Relaxed structures from a DFT study of ZrCl4 adsorbed on bare RuAl(110)

They can include metastable forms and reference structures, such as a clean host or a free molecule. Learned potentials proposed many of the starting structures, and made any amorphous part.

A slab (Al32Cl4Ru32Zr), relaxed in r2SCAN+rVV10 with the first 32 atoms held:
69
Lattice="11.9071 0 0 -5.9535 8.4196 0 0 0 27" pbc="T T F"
Al 1.488 0 5
Al 4.465 0 5
Al 7.442 0 5
Al 10.419 0 5
Ru 0 2.105 5
Ru 2.977 2.105 5
Ru 5.954 2.105 5
Ru 8.93 2.105 5
Al -1.488 4.21 5
Al 1.488 4.21 5
Al 4.465 4.21 5
Al 7.442 4.21 5
Ru -2.977 6.315 5
Ru 0 6.315 5
Ru 2.977 6.315 5
Ru 5.954 6.315 5
Ru 0 0 7.105
Ru 2.977 0 7.105
Ru 5.954 0 7.105
Ru 8.93 0 7.105
Al -1.488 2.105 7.105
Al 1.488 2.105 7.105
Al 4.465 2.105 7.105
Al 7.442 2.105 7.105
Ru -2.977 4.21 7.105
Ru 0 4.21 7.105
Ru 2.977 4.21 7.105
Ru 5.954 4.21 7.105
Al -4.465 6.315 7.105
Al -1.488 6.315 7.105
Al 1.488 6.315 7.105
Al 4.465 6.315 7.105
Al 1.591 0 9.137
Al 10.316 0 9.134
Al 4.457 0.002 9.226
Ru 0.001 2.115 9.225
Ru 2.989 2.115 9.192
Ru 5.954 2.101 9.208
Ru 8.917 2.116 9.184
Al -1.475 4.222 9.204
Al 1.474 4.221 9.203
Al 4.48 4.199 9.204
Al 7.429 4.199 9.203
Ru -2.963 6.304 9.186
Ru 0 6.319 9.209
Ru 2.964 6.304 9.191
Ru 5.954 6.305 9.224
Al 1.498 8.418 9.228
Ru 11.905 0 11.079
Al 10.388 2.131 11.231
Al -4.436 6.295 11.236
Ru 5.951 0 11.287
Al 1.511 2.128 11.259
Al 4.46 2.086 11.296
Al 7.451 2.076 11.291
Ru 2.974 4.211 11.261
Ru 8.928 4.209 11.269
Al -1.496 6.335 11.291
Al 1.496 6.341 11.296
Al 4.444 6.285 11.254
Ru 2.932 0.001 11.431
Ru 0 4.244 11.35
Ru 5.962 4.175 11.351
Ru 3.032 8.417 11.43
Zr 0.022 0 13.385
Cl 0.117 2.639 13.63
Cl 5.921 5.794 13.645
Cl 9.462 0.064 13.914
Cl -3.46 8.37 13.908

A slab (Al32Cl4Ru32Zr), relaxed in r2SCAN+rVV10 with the first 32 atoms held:
69
Lattice="11.9071 0 0 -5.9535 8.4196 0 0 0 27" pbc="T T F"
Al 1.488 0 5
Al 4.465 0 5
Al 7.442 0 5
Al 10.419 0 5
Ru 0 2.105 5
Ru 2.977 2.105 5
Ru 5.954 2.105 5
Ru 8.93 2.105 5
Al -1.488 4.21 5
Al 1.488 4.21 5
Al 4.465 4.21 5
Al 7.442 4.21 5
Ru -2.977 6.315 5
Ru 0 6.315 5
Ru 2.977 6.315 5
Ru 5.954 6.315 5
Ru 0 0 7.105
Ru 2.977 0 7.105
Ru 5.954 0 7.105
Ru 8.93 0 7.105
Al -1.488 2.105 7.105
Al 1.488 2.105 7.105
Al 4.465 2.105 7.105
Al 7.442 2.105 7.105
Ru -2.977 4.21 7.105
Ru 0 4.21 7.105
Ru 2.977 4.21 7.105
Ru 5.954 4.21 7.105
Al -4.465 6.315 7.105
Al -1.488 6.315 7.105
Al 1.488 6.315 7.105
Al 4.465 6.315 7.105
Al 1.384 4.21 9.136
Al 4.569 4.21 9.135
Al 7.455 0.012 9.203
Al 10.404 0.011 9.204
Ru -0.012 2.095 9.192
Ru 2.976 2.095 9.224
Ru 5.967 2.094 9.185
Ru 8.93 2.109 9.209
Al -1.48 4.209 9.227
Al 7.433 4.211 9.228
Ru -2.977 6.311 9.209
Ru -0.013 6.326 9.185
Ru 2.977 6.325 9.225
Ru 5.966 6.325 9.191
Al -4.451 8.409 9.204
Al -1.502 8.408 9.203
Ru 2.978 4.21 11.078
Al 4.495 2.081 11.233
Al 1.459 6.337 11.234
Ru 0.001 0 11.261
Ru 5.954 0 11.269
Al -1.482 2.127 11.296
Al 1.467 2.079 11.257
Al 7.434 2.131 11.291
Ru -2.976 4.21 11.287
Al -1.48 6.29 11.292
Al 4.487 6.342 11.255
Al 7.435 6.291 11.296
Ru 8.926 0.035 11.351
Ru 0.05 4.208 11.432
Ru 5.902 4.211 11.432
Ru -2.973 8.384 11.35
Zr 2.972 4.209 13.384
Cl 2.892 1.576 13.635
Cl 3.041 6.844 13.634
Cl 5.44 4.154 13.914
Cl 0.504 4.268 13.913

A slab (Al32Cl4Ru32Zr), relaxed in rev-vdW-DF2 with the first 32 atoms held:
69
Lattice="11.9714 0 0 -5.9857 8.465 0 0 0 27.1458" pbc="T T F"
Al 1.496 0 5.027
Al 4.489 0 5.027
Al 7.482 0 5.027
Al 10.475 0 5.027
Ru 0 2.116 5.027
Ru 2.993 2.116 5.027
Ru 5.986 2.116 5.027
Ru 8.978 2.116 5.027
Al -1.496 4.233 5.027
Al 1.496 4.233 5.027
Al 4.489 4.233 5.027
Al 7.482 4.233 5.027
Ru -2.993 6.349 5.027
Ru 0 6.349 5.027
Ru 2.993 6.349 5.027
Ru 5.986 6.349 5.027
Ru 0 0 7.143
Ru 2.993 0 7.143
Ru 5.986 0 7.143
Ru 8.978 0 7.143
Al -1.496 2.116 7.143
Al 1.496 2.116 7.143
Al 4.489 2.116 7.143
Al 7.482 2.116 7.143
Ru -2.993 4.233 7.143
Ru 0 4.233 7.143
Ru 2.993 4.233 7.143
Ru 5.986 4.233 7.143
Al -4.489 6.349 7.143
Al -1.496 6.349 7.143
Al 1.496 6.349 7.143
Al 4.489 6.349 7.143
Al 7.494 0.01 9.242
Al 10.461 0.009 9.242
Ru -0.014 2.107 9.241
Ru 6 2.107 9.235
Al 1.395 4.232 9.184
Al 4.591 4.233 9.184
Ru -0.014 6.358 9.235
Ru 6 6.358 9.24
Al -4.475 8.457 9.241
Al -1.508 8.455 9.242
Ru 2.993 2.109 9.274
Ru 8.978 2.12 9.26
Al -1.485 4.231 9.271
Al 7.471 4.234 9.272
Ru -2.992 6.345 9.26
Ru 2.993 6.356 9.274
Ru 2.993 4.233 11.133
Ru 0 0 11.302
Ru 5.986 0 11.31
Al 1.478 2.088 11.336
Al 4.515 2.091 11.318
Ru -2.992 4.233 11.328
Al 1.471 6.374 11.319
Al 4.508 6.379 11.335
Ru 8.974 0.044 11.379
Al -1.486 2.142 11.385
Al 7.469 2.145 11.383
Al -1.483 6.321 11.383
Al 7.472 6.323 11.385
Ru -2.989 8.422 11.379
Ru 0.051 4.23 11.475
Ru 5.933 4.236 11.475
Zr 2.99 4.233 13.465
Cl 2.934 1.626 13.744
Cl 3.04 6.842 13.742
Cl 5.471 4.191 13.967
Cl 0.509 4.277 13.967

A slab (Al32Cl4Ru32Zr), relaxed in vdW-DF2 with the first 32 atoms held:
69
Lattice="12.2309 0 0 -6.1155 8.6486 0 0 0 27.7344" pbc="T T F"
Al 1.528 0 5.136
Al 4.586 0 5.136
Al 7.644 0 5.136
Al 10.702 0 5.136
Ru 0 2.162 5.136
Ru 3.058 2.162 5.136
Ru 6.116 2.162 5.136
Ru 9.173 2.162 5.136
Al -1.529 4.324 5.136
Al 1.529 4.324 5.136
Al 4.586 4.324 5.136
Al 7.644 4.324 5.136
Ru -3.058 6.487 5.136
Ru 0 6.487 5.136
Ru 3.058 6.487 5.136
Ru 6.116 6.487 5.136
Ru 0 0 7.298
Ru 3.058 0 7.298
Ru 6.116 0 7.298
Ru 9.173 0 7.298
Al -1.528 2.162 7.298
Al 1.529 2.162 7.298
Al 4.586 2.162 7.298
Al 7.644 2.162 7.298
Ru -3.058 4.324 7.298
Ru 0 4.324 7.298
Ru 3.058 4.324 7.298
Ru 6.116 4.324 7.298
Al -4.586 6.487 7.298
Al -1.528 6.487 7.298
Al 1.529 6.487 7.298
Al 4.586 6.487 7.298
Al 7.646 0.009 9.428
Al 10.699 0.008 9.428
Ru -0.004 2.164 9.439
Ru 6.12 2.165 9.437
Ru 9.173 2.175 9.443
Al 1.459 4.325 9.421
Al 4.657 4.324 9.421
Ru -3.058 6.474 9.443
Ru -0.005 6.484 9.437
Ru 6.12 6.484 9.438
Al -4.584 8.641 9.428
Al -1.53 8.64 9.428
Ru 3.059 2.158 9.45
Al -1.504 4.323 9.464
Al 7.62 4.325 9.464
Ru 3.057 6.491 9.45
Ru 3.058 4.325 11.515
Ru 0 0 11.557
Ru 6.115 0 11.562
Ru 9.169 0.035 11.579
Al 1.526 2.135 11.575
Al 4.593 2.14 11.57
Al -1.516 2.183 11.616
Al 7.628 2.186 11.616
Ru -3.058 4.324 11.555
Al -1.513 6.463 11.617
Al 1.522 6.509 11.57
Al 4.59 6.514 11.575
Al 7.631 6.466 11.616
Ru -3.054 8.613 11.579
Ru 0.032 4.322 11.739
Ru 6.083 4.326 11.738
Zr 3.058 4.323 14.041
Cl 0.425 4.331 14.276
Cl 5.691 4.316 14.276
Cl 3.052 2.01 14.893
Cl 3.064 6.634 14.896
